Relaxed crystal structures

KLi2Sb (Fm-3m), relaxed in r2SCAN+rVV10:
{"group": "Fm-3m", "cell": {"a": 7.166}, "sites": [["Sb", "4a", 0, 0, 0], ["K", "4b", 0.5, 0.5, 0.5], ["Li", "8c", 0.25, 0.25, 0.25]]}

Li2Ca2SbAs (Pmc21), relaxed in r2SCAN+rVV10:
{"group": "Pmc2_1", "cell": {"a": 4.441, "b": 8.139, "c": 7.418}, "sites": [["Ca", "2a", 0, 0.4554, 0.005], ["Li", "2a", 0, 0.8105, 0.1509], ["Sb", "2a", 0, 0.1499, 0.266], ["Ca", "2b", 0.5, 0.0636, 0.9739], ["Li", "2b", 0.5, 0.6725, 0.8595], ["As", "2b", 0.5, 0.3589, 0.731]]}

Li4Ca4Sb3As (Pmn21), relaxed in r2SCAN+rVV10:
{"group": "Pmn2_1", "cell": {"a": 9.083, "b": 8.173, "c": 7.522}, "sites": [["Ca", "4b", 0.2456, 0.4539, 0.007], ["Li", "4b", 0.2597, 0.8164, 0.1554], ["Sb", "4b", 0.2496, 0.152, 0.2709], ["Ca", "2a", 0, 0.0544, 0.9856], ["Ca", "2a", 0, 0.9496, 0.4892], ["Li", "2a", 0, 0.6682, 0.8394], ["Li", "2a", 0, 0.323, 0.3704], ["As", "2a", 0, 0.3515, 0.7352], ["Sb", "2a", 0, 0.6493, 0.2314]]}

NaCaSb (P-62m), relaxed in r2SCAN+rVV10:
{"group": "P-62m", "cell": {"a": 7.957, "c": 4.682}, "sites": [["Ca", "3g", 0.5841, 0, 0.5], ["Na", "3f", 0.243, 0, 0], ["Sb", "1b", 0, 0, 0.5], ["Sb", "2c", "1/3", "2/3", 0]]}

Li4Ca4Sb3As (Pm), relaxed in r2SCAN+rVV10:
{"group": "Pm", "cell": {"a": 7.526, "b": 4.528, "c": 8.197, "beta": 90.22}, "sites": [["Ca", "1a", 0, 0, 0.702], ["Ca", "1a", 0.5119, 0, 0.7939], ["Li", "1a", 0.1476, 0, 0.0743], ["Li", "1a", 0.6537, 0, 0.4394], ["Sb", "1a", 0.268, 0, 0.4055], ["Sb", "1a", 0.7663, 0, 0.104], ["Ca", "1b", 0.9797, 0.5, 0.3125], ["Ca", "1b", 0.4841, 0.5, 0.2027], ["Li", "1b", 0.8431, 0.5, 0.9231], ["Li", "1b", 0.3632, 0.5, 0.5745], ["As", "1b", 0.7306, 0.5, 0.6044], ["Sb", "1b", 0.2286, 0.5, 0.8978]]}

Li4Ca4Sb3As (P-62m), relaxed in r2SCAN+rVV10:
{"group": "P-62m", "cell": {"a": 14.942, "c": 4.465}, "sites": [["Li", "3f", 0.1199, 0, 0], ["Li", "3f", 0.612, 0, 0], ["Li", "6j", 0.5001, 0.1148, 0], ["Ca", "3g", 0.297, 0, 0.5], ["Ca", "3g", 0.7888, 0, 0.5], ["Ca", "6k", 0.5013, 0.2983, 0.5], ["Sb", "1b", 0, 0, 0.5], ["As", "3g", 0.5004, 0, 0.5], ["Sb", "2c", "1/3", "2/3", 0], ["Sb", "6j", 0.1678, 0.3359, 0]]}
